Relaxed surfaces of Cs2S12Sc12Ge3 (C2/m)

Miller indices refer to the conventional cell with roughly a = 6.6 Å, b = 11.4 Å, c = 17.4 Å, beta = 97.2°. A slab's termination, or an adsorbate's site, needn't be the most stable one. Unless it was free, the lattice is the bulk crystal's, which may come from another functional.

A (001) slab (2 Cs, 3 Ge, 12 S and 12 Sc atoms), relaxed in r2SCAN:
29
Lattice="6.5336 0 0 -3.2668 5.6687 0 0 0 33.8276" pbc="T T F"
Cs -0.002 3.776 8.475
S 4.337 0.009 10.888
S 1.096 1.893 10.891
S 4.347 3.766 10.89
Sc 2.13 0 12.194
Sc 5.458 1.854 12.207
Sc 2.192 3.815 12.207
Ge 6.525 0 13.846
S 3.264 1.891 13.842
S -0.003 3.778 13.841
Sc 4.349 0 15.372
Sc 1.083 1.881 15.385
Sc 4.349 3.788 15.385
Ge 2.173 0 16.914
S 5.44 1.896 16.914
S 2.174 3.773 16.914
Sc 3.264 1.881 18.443
Sc -0.003 3.788 18.442
Sc 6.531 0 18.456
Ge 4.355 0 19.981
S 1.082 1.89 19.986
S 4.349 3.778 19.986
Sc 2.216 0 21.634
Sc 5.422 1.854 21.62
Sc 2.155 3.815 21.621
S 3.267 1.903 22.938
S -0.017 3.775 22.937
S -3.257 5.659 22.94
Cs 1.082 1.893 25.353

A (001) slab with Ge3S12Sc12 beyond the crystal's formula (6 Cs, 12 Ge, 48 S and 48 Sc atoms), relaxed in r2SCAN:
114
Lattice="6.5427 0 0 -0.0181 11.3218 0 0 0 51.2752" pbc="T T F"
Cs 6.528 7.557 8.362
S 1.111 1.918 10.873
S 4.378 3.787 10.88
S 1.072 5.684 10.895
S 4.353 7.57 10.892
S 1.084 9.424 10.896
S 4.339 11.319 10.88
Sc 2.157 0.036 12.109
Sc 5.483 1.866 12.092
Sc 2.217 3.803 12.102
Sc 5.447 9.498 12.146
Sc 5.403 5.652 12.163
Sc 2.192 7.527 12.179
Ge 0.012 0.021 13.83
S 3.274 1.894 13.837
S -0.002 3.783 13.842
Ge 3.266 5.669 13.842
S 3.259 9.441 13.846
S -0.008 7.554 13.853
Sc 1.095 1.9 15.338
Sc 4.356 7.555 15.35
Sc 4.388 0.005 15.353
Sc 4.349 3.788 15.359
Sc 1.1 5.661 15.363
Sc 1.065 9.462 15.357
S 2.193 0.006 16.905
S 5.45 1.898 16.906
Ge 2.18 3.78 16.908
S 5.452 5.664 16.91
S 2.166 7.561 16.909
Ge 5.44 9.443 16.908
Sc 3.263 1.898 18.438
Sc 0.007 3.775 18.438
Sc 6.524 7.561 18.441
Sc 3.27 9.436 18.439
Sc 0.001 0.004 18.456
Sc 3.263 5.663 18.459
S 4.367 0.01 19.982
Ge 1.089 1.89 19.978
S 4.362 3.782 19.983
S 1.085 5.671 19.983
Ge 4.351 7.551 19.979
S 1.082 9.444 19.982
Sc 2.162 0.041 21.613
Sc 5.492 1.892 21.613
Sc 2.157 3.743 21.627
Sc 5.425 5.701 21.614
Sc 2.211 7.552 21.615
Sc 5.419 9.404 21.627
S 3.284 1.893 22.935
S 6.534 3.79 22.934
S 3.258 5.653 22.937
S 0.003 7.554 22.935
S 3.254 9.451 22.934
S 6.52 11.314 22.937
Cs 4.367 0.007 25.637
Cs 4.36 3.782 25.637
Cs 1.087 5.668 25.638
Cs 1.079 9.443 25.638
S 2.192 -0.001 28.341
S 5.443 1.897 28.34
S 2.188 3.797 28.338
S 5.455 5.661 28.341
S 2.163 7.558 28.34
S 5.451 9.458 28.338
Sc 0.027 0.046 29.648
Sc 3.289 5.708 29.648
Sc 3.235 1.898 29.66
Sc 0.021 3.75 29.661
Sc 6.497 7.559 29.662
Sc 3.284 9.41 29.662
S 4.365 0.006 31.293
Ge 1.095 1.9 31.296
S 4.361 3.78 31.292
S 1.084 5.668 31.293
Ge 4.357 7.561 31.297
S 1.079 9.44 31.294
Sc 2.177 0.014 32.836
Sc 5.464 1.89 32.834
Sc 2.183 3.788 32.817
Sc 5.439 5.676 32.837
Sc 2.183 7.552 32.837
Sc 5.445 9.447 32.82
Ge 0.006 0.008 34.368
S 3.28 1.89 34.366
S -0.006 3.786 34.366
Ge 3.266 5.67 34.367
S -0.003 7.553 34.37
S 3.254 9.445 34.37
Sc 1.091 1.896 35.926
Sc 4.347 3.789 35.912
Sc 1.097 5.662 35.917
Sc 4.352 7.551 35.937
Sc 1.058 9.445 35.922
Sc 4.363 11.31 35.918
S 2.187 0.009 37.43
S 5.454 1.896 37.423
Ge 2.181 3.782 37.433
S 5.448 5.667 37.433
S 2.172 7.556 37.439
Ge 5.434 9.43 37.445
Sc 3.254 1.923 39.096
Sc 0.043 3.798 39.113
Sc -0.019 11.274 39.129
Sc 3.23 5.647 39.174
Sc 6.505 7.584 39.184
Sc 3.289 9.415 39.166
S 4.362 0.026 40.38
S 1.093 1.88 40.383
S 4.375 3.767 40.38
S 1.068 5.663 40.395
S 4.335 7.533 40.402
S 1.089 9.453 40.396
Cs 5.461 1.893 42.913
